Relaxed crystal structures

K4BeSb2 (R-3m), relaxed in r2SCAN+rVV10:
{"group": "R-3m", "cell": {"a": 5.893, "c": 27.716}, "sites": [["Be", "3a", 0, 0, 0], ["Sb", "6c", 0, 0, 0.0817], ["K", "6c", 0, 0, 0.2083], ["K", "6c", 0, 0, 0.3729]]}

Cs4BeSb2 (R-3m), relaxed in r2SCAN+rVV10:
{"group": "R-3m", "cell": {"a": 6.387, "c": 29.268}, "sites": [["Be", "3a", 0, 0, 0], ["Sb", "6c", 0, 0, 0.0775], ["Cs", "6c", 0, 0, 0.2078], ["Cs", "6c", 0, 0, 0.3636]]}

Cs4BeBi2 (R-3m), relaxed in r2SCAN+rVV10:
{"group": "R-3m", "cell": {"a": 6.462, "c": 29.765}, "sites": [["Be", "3a", 0, 0, 0], ["Bi", "6c", 0, 0, 0.0785], ["Cs", "6c", 0, 0, 0.2077], ["Cs", "6c", 0, 0, 0.3626]]}

Cs4BeBiSb (R3m), relaxed in r2SCAN+rVV10:
{"group": "R3m", "cell": {"a": 6.424, "c": 29.517}, "sites": [["Be", "3a", 0, 0, 0], ["Bi", "3a", 0, 0, 0.0792], ["Sb", "3a", 0, 0, 0.9232], ["Cs", "3a", 0, 0, 0.2093], ["Cs", "3a", 0, 0, 0.7939], ["Cs", "3a", 0, 0, 0.3628], ["Cs", "3a", 0, 0, 0.6366]]}

Cs6BeBi2Te (R-3m), relaxed in r2SCAN+rVV10:
{"group": "R-3m", "cell": {"a": 6.418, "c": 44.87}, "sites": [["Be", "3a", 0, 0, 0], ["Te", "3b", 0, 0, 0.5], ["Bi", "6c", 0, 0, 0.0521], ["Cs", "6c", 0, 0, 0.1386], ["Cs", "6c", 0, 0, 0.3144], ["Cs", "6c", 0, 0, 0.4155]]}

Cs4BeBiAs (P21/m), relaxed in r2SCAN+rVV10:
{"group": "P2_1/m", "cell": {"a": 10.978, "b": 6.308, "c": 10.117, "beta": 110.87}, "sites": [["Be", "2e", 0.2423, 0.25, 0.9722], ["Bi", "2e", 0.3266, 0.25, 0.2222], ["As", "2e", 0.1669, 0.25, 0.7557], ["Cs", "2e", 0.4423, 0.25, 0.6241], ["Cs", "2e", 0.028, 0.25, 0.3739], ["Cs", "2e", 0.6267, 0.25, 0.0942], ["Cs", "2e", 0.8938, 0.25, 0.8974]]}

Cs2BeSnTe4 (Fddd), relaxed in r2SCAN+rVV10:
{"group": "Fddd", "origin": 2, "cell": {"a": 6.682, "b": 14.588, "c": 26.635}, "sites": [["Sn", "8a", 0.125, 0.125, 0.125], ["Be", "8b", 0.125, 0.125, 0.625], ["Cs", "16g", 0.125, 0.125, 0.4416], ["Te", "32h", 0.4003, 0.0302, 0.1805]]}

Cs2BeGeTe4 (Fddd), relaxed in r2SCAN+rVV10:
{"group": "Fddd", "origin": 2, "cell": {"a": 6.531, "b": 14.142, "c": 26.869}, "sites": [["Ge", "8a", 0.125, 0.125, 0.125], ["Be", "8b", 0.125, 0.125, 0.625], ["Cs", "16g", 0.125, 0.125, 0.4419], ["Te", "32h", 0.3845, 0.0337, 0.179]]}

Rb2BeSnTe4 (Fddd), relaxed in r2SCAN+rVV10:
{"group": "Fddd", "origin": 2, "cell": {"a": 6.622, "b": 14.641, "c": 25.362}, "sites": [["Sn", "8a", 0.125, 0.125, 0.125], ["Be", "8b", 0.125, 0.125, 0.625], ["Rb", "16g", 0.125, 0.125, 0.4407], ["Te", "32h", 0.4022, 0.027, 0.1817]]}

Cs4Be2SnGeTe8 (F222), relaxed in r2SCAN+rVV10:
{"group": "F222", "cell": {"a": 6.599, "b": 14.392, "c": 26.761}, "sites": [["Sn", "4a", 0, 0, 0], ["Be", "4b", 0, 0, 0.5], ["Be", "4c", 0.25, 0.25, 0.25], ["Ge", "4d", 0.25, 0.25, 0.75], ["Cs", "8g", 0, 0, 0.316], ["Cs", "8h", 0.25, 0.25, 0.4324], ["Te", "16k", 0.2753, 0.9042, 0.0559], ["Te", "16k", 0.4906, 0.8404, 0.6965]]}

Cs2BeGeTe4 (C2/c), relaxed in r2SCAN+rVV10:
{"group": "C2/c", "cell": {"a": 11.673, "b": 11.577, "c": 17.82, "beta": 99.85}, "sites": [["Cs", "8f", 0.4733, 0.3255, 0.1022], ["Cs", "8f", 0.2834, 0.0589, 0.3971], ["Be", "8f", 0.0976, 0.182, 0.1767], ["Ge", "8f", 0.1486, 0.4285, 0.3313], ["Te", "4e", 0, 0.0563, 0.25], ["Te", "4e", 0, 0.5698, 0.25], ["Te", "8f", 0.2123, 0.0758, 0.0873], ["Te", "8f", 0.2537, 0.3018, 0.2463], ["Te", "8f", 0.0368, 0.307, 0.418]]}

Cs2BeGeTe4 (Cc), relaxed in r2SCAN+rVV10:
{"group": "Cc", "cell": {"a": 11.573, "b": 11.667, "c": 17.797, "beta": 99.1}, "sites": [["Cs", "4a", 0.0245, 0.8263, 0.398], ["Cs", "4a", 0.9509, 0.8024, 0.0985], ["Cs", "4a", 0.2188, 0.5585, 0.1066], ["Cs", "4a", 0.2886, 0.0686, 0.3973], ["Be", "4a", 0.149, 0.431, 0.3231], ["Be", "4a", 0.1141, 0.1974, 0.177], ["Ge", "4a", 0.8643, 0.442, 0.169], ["Ge", "4a", 0.9046, 0.187, 0.3312], ["Te", "4a", 0.2578, 0.3139, 0.2505], ["Te", "4a", 0.7428, 0.3141, 0.25], ["Te", "4a", 0.2775, 0.5686, 0.4125], ["Te", "4a", 0.1986, 0.0603, 0.0871], ["Te", "4a", 0.0116, 0.5692, 0.2542], ["Te", "4a", 0.0106, 0.0596, 0.2461], ["Te", "4a", 0.9669, 0.3085, 0.0828], ["Te", "4a", 0.0477, 0.3213, 0.4179]]}
